Relaxed structures: Fd-3m YNi2(110) on I-42d ZnSnSb2(110)

3 cells of YNi2(110) on 2 of ZnSnSb2(110), with [1-1-2] along [1-10]; the film is strained by +2.6% and +2.2% in the plane and −1.7% along its normal. The learned potential PET-MAD placed the film on the substrate, for up to three pairs of terminations. DFT then relaxed up to 6 Å on each side of the interface, with the rest of the substrate held and the rest of the film rigid, and the same atoms of each slab alone.

The interface (60 Ni, 40 Sb, 20 Sn, 30 Y and 20 Zn atoms), relaxed in r2SCAN+rVV10:
170
Lattice="5.1222 7.2678 0 -10.3122 7.2678 0 0 0 46.08" pbc="T T F"
Sb -9.178 6.548 6.652
Sb -1.461 6.548 6.652
Sb -6.647 10.028 6.693
Sb 1.07 10.028 6.693
Sn -1.621 3.931 7.447
Sn -4.216 11.199 7.447
Zn -6.886 7.476 7.454
Zn 0.831 7.476 7.454
Sb -5.071 6.464 9.039
Sb 2.646 6.464 9.039
Zn -2.51 7.201 9
Zn -5.105 14.468 9
Sn -5.165 3.642 9.136
Sn 2.552 3.642 9.136
Sb -0.058 2.574 9.299
Sb -2.653 9.842 9.299
Sb -1.382 6.269 11.23
Sb -3.977 13.537 11.23
Zn -1.298 3.634 11.367
Sn -6.454 7.268 11.367
Sn 1.264 7.268 11.367
Zn -3.892 10.902 11.367
Sb -3.798 2.823 11.486
Sb -6.394 10.09 11.486
Sb 0.06 2.823 13.471
Sb -2.535 10.09 13.471
Sn 0 0 13.59
Zn -5.156 3.634 13.59
Zn 2.561 3.634 13.59
Sn -2.595 7.268 13.59
Sb -5.233 6.262 13.709
Sb 2.484 6.262 13.709
Sb -6.531 9.896 15.694
Sb 1.187 9.896 15.694
Sn -1.298 3.634 15.813
Zn -6.454 7.268 15.813
Zn 1.264 7.268 15.813
Sn -3.892 10.902 15.813
Sb -8.955 6.457 15.932
Sb -1.238 6.457 15.932
Sb -5.096 6.457 17.917
Sb 2.621 6.457 17.917
Zn 0 0 18.036
Sn -5.156 3.634 18.036
Sn 2.561 3.634 18.036
Zn -2.595 7.268 18.036
Sb -0.077 2.628 18.155
Sb -2.672 9.896 18.155
Sb -1.374 6.262 20.14
Sb -3.969 13.53 20.14
Zn -1.298 3.634 20.259
Sn -6.454 7.268 20.259
Sn 1.264 7.268 20.259
Zn -3.892 10.902 20.259
Sb -3.798 2.823 20.378
Sb -6.394 10.09 20.378
Sb 0.106 2.861 22.328
Sb -2.506 10.043 22.321
Zn -5.173 3.681 22.448
Sb 2.545 6.24 22.548
Sn -2.652 7.226 22.471
Sn -10.274 7.305 22.477
Zn -7.705 10.889 22.522
Sb -5.314 6.286 22.643
Zn 1.303 7.387 24.497
Sb 1.168 9.988 24.582
Sn -3.951 10.825 24.597
Sn -1.244 3.527 24.708
Sb -6.625 9.947 24.747
Sb -9.014 6.404 24.834
Sb -1.18 6.476 24.778
Zn -6.507 7.314 24.767
Zn -2.467 7.79 26.754
Sb 2.166 6.747 26.933
Sb -5.037 6.81 26.917
Sb 0.407 2.619 27.02
Zn -5.382 13.861 26.993
Sb -2.708 10.698 27.194
Sn 0.818 9.843 27.422
Sn -6.571 10.977 27.451
Y -1.585 4.943 27.739
Ni -1.6 1.329 28.308
Ni 1.264 4.776 28.333
Ni -4.122 4.954 28.512
Ni -1.421 9.019 28.49
Ni -4.303 12.146 28.497
Ni -6.365 8.511 28.553
Y -6.677 5.72 29.291
Y -9.131 7.857 29.352
Ni -2.815 3.12 29.532
Ni -0.227 3.104 29.498
Y 0.571 7.445 29.522
Y -3.707 7.669 29.5
Y 3.618 6.011 29.604
Ni -7.888 10.334 29.649
Ni -5.394 10.407 29.77
Ni -2.893 10.499 29.788
Ni -0.206 10.53 29.803
Ni -1.504 1.391 30.813
Ni 1.128 4.958 30.812
Ni -4.164 5.118 30.901
Ni -6.687 8.564 30.899
Ni -4.141 12.365 30.893
Ni -1.522 8.723 30.957
Y -1.527 4.594 31.491
Y 0.889 2.352 32.025
Ni -7.983 6.844 32.03
Ni 2.321 6.844 32.037
Y 1.205 9.63 32
Ni -5.399 14.134 32.048
Ni -5.41 6.843 32.055
Ni -0.215 6.943 32.132
Ni -2.843 6.951 32.13
Y -4.137 9.575 32.059
Y -6.73 11.325 32.057
Y -1.533 11.392 32.072
Ni -1.526 1.389 33.286
Ni 1.026 5.042 33.274
Ni -4.084 5.064 33.306
Ni -6.699 8.636 33.298
Ni -1.509 8.69 33.339
Ni -4.142 12.311 33.302
Ni -2.812 3.216 34.497
Ni -0.241 3.217 34.498
Y -6.68 5.963 34.497
Y -1.535 5.963 34.497
Y 3.61 5.963 34.497
Y -9.254 7.737 34.497
Y -4.109 7.737 34.497
Y 1.036 7.737 34.497
Ni -7.979 10.483 34.497
Ni -5.408 10.485 34.498
Ni -2.835 10.483 34.497
Ni -0.263 10.485 34.498
Ni -1.519 1.361 35.737
Ni -4.104 5.071 35.732
Ni 1.041 5.071 35.732
Ni -6.687 8.628 35.737
Ni -1.542 8.628 35.737
Ni -4.126 12.339 35.732
Y 1.046 2.329 36.864
Y -1.527 4.109 36.866
Y -4.121 9.597 36.864
Y 1.024 9.597 36.864
Y -6.694 11.377 36.866
Y -1.55 11.377 36.866
Ni -7.969 6.847 37.03
Ni -5.394 6.85 37.031
Ni -2.825 6.847 37.03
Ni -0.249 6.85 37.031
Ni 2.32 6.847 37.03
Ni -5.417 14.118 37.031
Ni -1.521 1.284 38.264
Ni -4.105 5.139 38.265
Ni 1.04 5.139 38.265
Ni -6.689 8.552 38.264
Ni -1.544 8.552 38.264
Ni -4.128 12.407 38.265
Ni -2.81 3.214 39.08
Ni -0.239 3.214 39.08
Ni -7.977 10.482 39.08
Ni -5.406 10.481 39.08
Ni -2.832 10.482 39.08
Ni -0.261 10.481 39.08
Y -6.684 5.765 39.444
Y -1.539 5.765 39.444
Y 3.606 5.765 39.444
Y -9.255 7.933 39.441
Y -4.111 7.933 39.441
Y 1.034 7.933 39.441

The strained slab of Fd-3m YNi2(110) alone (60 Ni and 30 Y atoms), relaxed in r2SCAN+rVV10:
90
Lattice="5.1222 7.2678 0 -10.3122 7.2678 0 0 0 24" pbc="T T F"
Ni -1.523 1.436 6.568
Ni -4.108 5.016 6.568
Ni 1.037 5.015 6.568
Ni -6.69 8.705 6.568
Ni -1.544 8.704 6.568
Ni -4.129 12.283 6.568
Y -6.68 5.824 7.261
Y -1.538 5.823 7.26
Y 3.609 5.82 7.255
Y -9.261 7.896 7.258
Y -4.115 7.899 7.254
Y 1.03 7.895 7.261
Ni -2.815 3.226 7.71
Ni -0.242 3.225 7.707
Ni -7.982 10.494 7.709
Ni -5.41 10.493 7.707
Ni -2.837 10.494 7.709
Ni -0.265 10.493 7.708
Ni -1.527 1.357 8.818
Ni -4.103 5.094 8.817
Ni 1.042 5.093 8.817
Ni -6.695 8.625 8.818
Ni -1.55 8.625 8.818
Ni -4.126 12.361 8.817
Y 1.045 2.297 10.004
Y -1.532 4.152 10.004
Ni -7.972 6.859 9.973
Ni -5.399 6.859 9.968
Ni -2.827 6.859 9.973
Ni -0.255 6.859 9.969
Ni 2.318 6.859 9.973
Y -4.123 9.564 10.004
Y 1.022 9.566 10.005
Y -6.699 11.421 10.003
Y -1.555 11.42 10.004
Ni -5.422 14.127 9.968
Ni -1.52 1.403 11.242
Ni -4.112 5.046 11.24
Ni 1.033 5.046 11.24
Ni -6.687 8.671 11.242
Ni -1.543 8.671 11.242
Ni -4.135 12.314 11.24
Ni -2.817 3.224 12.456
Ni -0.246 3.226 12.456
Y -6.685 5.971 12.456
Y -1.54 5.971 12.456
Y 3.605 5.971 12.456
Y -9.259 7.745 12.456
Y -4.114 7.745 12.456
Y 1.031 7.745 12.456
Ni -7.984 10.492 12.456
Ni -5.413 10.493 12.456
Ni -2.84 10.492 12.456
Ni -0.269 10.493 12.456
Ni -1.524 1.369 13.695
Ni -4.109 5.08 13.691
Ni 1.036 5.08 13.691
Ni -6.692 8.636 13.695
Ni -1.547 8.636 13.695
Ni -4.131 12.347 13.691
Y 1.041 2.337 14.823
Y -1.532 4.117 14.825
Y -4.126 9.605 14.823
Y 1.018 9.605 14.823
Y -6.699 11.385 14.825
Y -1.555 11.385 14.825
Ni -7.974 6.856 14.989
Ni -5.399 6.858 14.99
Ni -2.83 6.856 14.989
Ni -0.254 6.858 14.99
Ni 2.315 6.856 14.989
Ni -5.422 14.126 14.99
Ni -1.526 1.292 16.223
Ni -4.11 5.147 16.224
Ni 1.035 5.147 16.224
Ni -6.694 8.56 16.223
Ni -1.549 8.56 16.223
Ni -4.133 12.415 16.224
Ni -2.815 3.222 17.039
Ni -0.244 3.222 17.039
Ni -7.982 10.49 17.039
Ni -5.411 10.49 17.039
Ni -2.837 10.49 17.039
Ni -0.266 10.49 17.039
Y -6.689 5.773 17.403
Y -1.544 5.773 17.403
Y 3.6 5.773 17.403
Y -9.26 7.941 17.4
Y -4.116 7.941 17.4
Y 1.029 7.941 17.4

The interface (60 Ni, 40 Sb, 20 Sn, 30 Y and 20 Zn atoms), relaxed in r2SCAN+rVV10:
170
Lattice="5.1222 7.2678 0 -10.3122 7.2678 0 0 0 48" pbc="T T F"
Sb -9.178 6.548 7.297
Sb -1.461 6.548 7.297
Sb -6.647 10.028 7.338
Sb 1.07 10.028 7.338
Sn -1.621 3.931 8.092
Zn -6.886 7.476 8.099
Zn 0.831 7.476 8.099
Sn -4.216 11.199 8.092
Zn -2.51 7.201 9.645
Zn -5.105 14.468 9.645
Sb -5.071 6.464 9.684
Sb 2.646 6.464 9.684
Sn -5.165 3.642 9.781
Sn 2.552 3.642 9.781
Sb -0.058 2.574 9.944
Sb -2.653 9.842 9.944
Sb -1.382 6.269 11.875
Sb -3.977 13.537 11.875
Zn -1.298 3.634 12.012
Sn -6.454 7.268 12.012
Sn 1.264 7.268 12.012
Zn -3.892 10.902 12.012
Sb -3.798 2.823 12.131
Sb -6.394 10.09 12.131
Sb 0.06 2.823 14.116
Sb -2.535 10.09 14.116
Sn 0 0 14.235
Zn -5.156 3.634 14.235
Zn 2.561 3.634 14.235
Sn -2.595 7.268 14.235
Sb -5.233 6.262 14.354
Sb 2.484 6.262 14.354
Sb -6.531 9.896 16.339
Sb 1.187 9.896 16.339
Sn -1.298 3.634 16.458
Zn -6.454 7.268 16.458
Zn 1.264 7.268 16.458
Sn -3.892 10.902 16.458
Sb -8.955 6.457 16.577
Sb -1.238 6.457 16.577
Sb -5.096 6.457 18.562
Sb 2.621 6.457 18.562
Zn 0 0 18.681
Sn -5.156 3.634 18.681
Sn 2.561 3.634 18.681
Zn -2.595 7.268 18.681
Sb -0.077 2.628 18.8
Sb -2.672 9.896 18.8
Sb -1.374 6.262 20.785
Sb -3.969 13.53 20.785
Zn -1.298 3.634 20.904
Sn -6.454 7.268 20.904
Sn 1.264 7.268 20.904
Zn -3.892 10.902 20.904
Sb -3.798 2.823 21.022
Sb -6.394 10.09 21.022
Sn -0.071 0.094 23.008
Sb -0.002 2.893 23.061
Sn -2.603 7.3 23.07
Sb -2.602 10.117 23.108
Zn -0.073 10.887 23.15
Sb 2.506 6.173 23.187
Sb -5.232 6.27 23.245
Zn -7.739 10.773 23.161
Sb -1.063 6.246 25.234
Sb -8.87 6.326 25.157
Zn 1.338 7.372 25.176
Zn -6.481 7.542 25.183
Sb 1.242 9.964 25.298
Sb -6.742 10.114 25.489
Sn -3.935 10.718 25.6
Sn -1.124 3.364 25.668
Zn -2.814 7.202 26.767
Zn -5.25 14.243 27.138
Sb -5.205 6.273 27.29
Y 1.419 3.909 27.643
Sb 2.416 6.862 27.584
Sn 0.166 10.751 27.854
Y -2.831 12.376 28.188
Sn -5.901 11.927 28.603
Sb -8.508 8.371 28.723
Sb -2.861 8.907 28.717
Y -2.966 5.783 29.71
Y 0.218 7.634 29.757
Ni -1.525 10.565 29.903
Y -5.814 7.659 30.026
Y 4.202 7.652 29.985
Ni -7.049 10.231 29.968
Ni -4.424 10.395 30.013
Ni 0.596 3.06 30.065
Ni -4.186 3.198 30.191
Ni -1.779 3.218 30.225
Ni -0.534 5.09 31.08
Ni -5.512 5.054 31.203
Ni -3.1 8.559 31.187
Ni -5.619 12.337 31.197
Ni -8.29 8.592 31.302
Ni 2.08 8.763 31.371
Y 2.095 4.644 31.734
Y -3.049 11.789 31.958
Ni -1.781 6.85 32.319
Ni -4.321 6.867 32.38
Ni 0.74 6.971 32.416
Y -0.666 9.588 32.372
Y -0.319 2.438 32.48
Y -3.048 4.162 32.486
Ni -9.554 6.917 32.467
Ni -6.895 6.95 32.496
Ni 3.382 6.949 32.492
Y -5.682 9.749 32.462
Ni -5.631 5.077 33.625
Ni -0.462 5.099 33.592
Ni -3.094 8.711 33.618
Ni -5.665 12.345 33.638
Ni -8.188 8.712 33.665
Ni 2.064 8.675 33.693
Y -0.468 0.49 34.861
Ni -4.338 3.236 34.861
Ni -1.767 3.238 34.862
Ni 0.806 3.236 34.861
Y -8.206 5.983 34.861
Y -3.061 5.983 34.861
Y 2.083 5.983 34.861
Y -5.636 7.757 34.861
Y -0.491 7.757 34.861
Ni -6.935 10.506 34.862
Ni -4.361 10.504 34.861
Ni -1.79 10.506 34.862
Ni -5.629 5.064 36.06
Ni -0.484 5.064 36.06
Ni -8.211 8.677 36.061
Ni -3.066 8.677 36.061
Ni 2.079 8.677 36.061
Ni -5.652 12.332 36.06
Y -0.478 2.313 37.322
Y -3.052 4.164 37.323
Y 2.092 4.164 37.323
Ni -9.494 6.871 37.349
Ni -4.349 6.871 37.349
Ni 0.796 6.871 37.349
Y -5.646 9.581 37.322
Y -0.501 9.581 37.322
Y -3.075 11.432 37.323
Ni -6.92 6.872 37.352
Ni -1.775 6.872 37.352
Ni 3.37 6.872 37.352
Ni -5.628 5.11 38.475
Ni -0.483 5.11 38.475
Ni -8.213 8.633 38.476
Ni -3.068 8.633 38.476
Ni 2.077 8.633 38.476
Ni -5.651 12.378 38.475
Ni -4.336 3.239 39.612
Ni -1.764 3.238 39.61
Ni 0.809 3.239 39.612
Ni -6.931 10.505 39.61
Ni -4.358 10.507 39.612
Ni -1.786 10.505 39.61
Y -0.468 0.664 40.104
Y -8.205 5.812 40.104
Y -3.061 5.812 40.104
Y 2.084 5.812 40.104
Y -5.636 7.931 40.104
Y -0.491 7.931 40.104
Ni -5.628 5.016 40.728
Ni -0.483 5.016 40.728
Ni -8.213 8.735 40.731
Ni -3.069 8.735 40.731
Ni 2.076 8.735 40.731
Ni -5.651 12.284 40.728

The strained slab of Fd-3m YNi2(110) alone (60 Ni and 30 Y atoms), relaxed in r2SCAN+rVV10:
90
Lattice="5.1222 7.2678 0 -10.3122 7.2678 0 0 0 25.6" pbc="T T F"
Y 0.728 2.889 7.088
Y -3.097 5.598 7.578
Y -8.56 6.073 7.613
Y 2.783 6.364 7.568
Y -0.499 7.786 7.701
Y -5.604 7.938 7.687
Ni -1.914 3.088 7.991
Ni -4.428 3.159 8.014
Ni -4.326 10.514 8.028
Ni -1.809 10.513 7.987
Ni -6.827 10.572 7.972
Ni -0.244 0.493 8.292
Ni -5.64 5.134 8.845
Ni -0.508 5.011 8.857
Ni -3.051 8.596 8.862
Ni -8.2 8.653 8.922
Ni 1.998 8.593 8.963
Ni -5.604 12.399 8.966
Y 2.047 4.235 10.057
Ni -1.785 6.819 10.066
Ni 0.774 6.831 10.089
Ni -6.896 6.886 10.086
Ni -4.334 6.858 10.07
Y -0.497 2.288 10.158
Y -3.078 4.109 10.247
Ni -9.438 6.865 10.208
Ni 3.385 6.879 10.191
Y -0.541 9.579 10.227
Y -3.031 11.459 10.175
Y -5.644 9.652 10.264
Ni -0.49 5.039 11.365
Ni -5.617 5.082 11.367
Ni -3.064 8.636 11.365
Ni 2.069 8.646 11.407
Ni -8.205 8.703 11.39
Ni -5.646 12.335 11.414
Y -0.462 0.477 12.628
Ni -4.332 3.224 12.628
Ni -1.761 3.225 12.629
Ni 0.813 3.224 12.628
Y -8.2 5.971 12.628
Y -3.055 5.971 12.628
Y 2.09 5.971 12.628
Y -5.629 7.745 12.628
Y -0.484 7.745 12.628
Ni -6.928 10.493 12.629
Ni -4.355 10.491 12.628
Ni -1.783 10.493 12.629
Ni -5.622 5.051 13.827
Ni -0.478 5.051 13.827
Ni -8.205 8.665 13.829
Ni -3.06 8.665 13.829
Ni 2.085 8.665 13.829
Ni -5.645 12.319 13.827
Y -0.472 2.301 15.089
Y -3.046 4.152 15.09
Y 2.099 4.152 15.09
Ni -9.487 6.858 15.116
Ni -6.913 6.86 15.119
Ni -4.343 6.858 15.116
Ni -1.768 6.86 15.119
Ni 0.802 6.858 15.116
Ni 3.376 6.86 15.119
Y -5.639 9.569 15.089
Y -0.495 9.569 15.089
Y -3.069 11.419 15.09
Ni -5.622 5.097 16.242
Ni -0.477 5.097 16.242
Ni -8.207 8.62 16.244
Ni -3.062 8.62 16.244
Ni 2.083 8.62 16.244
Ni -5.644 12.365 16.242
Ni -4.329 3.227 17.379
Ni -1.757 3.225 17.377
Ni 0.815 3.227 17.379
Ni -6.925 10.493 17.377
Ni -4.352 10.495 17.379
Ni -1.78 10.493 17.377
Y -0.462 0.651 17.871
Y -8.199 5.8 17.871
Y -3.054 5.8 17.871
Y 2.091 5.8 17.871
Y -5.629 7.919 17.871
Y -0.484 7.919 17.871
Ni -5.621 5.004 18.495
Ni -0.477 5.004 18.495
Ni -8.207 8.722 18.498
Ni -3.062 8.722 18.498
Ni 2.083 8.722 18.498
Ni -5.644 12.272 18.495
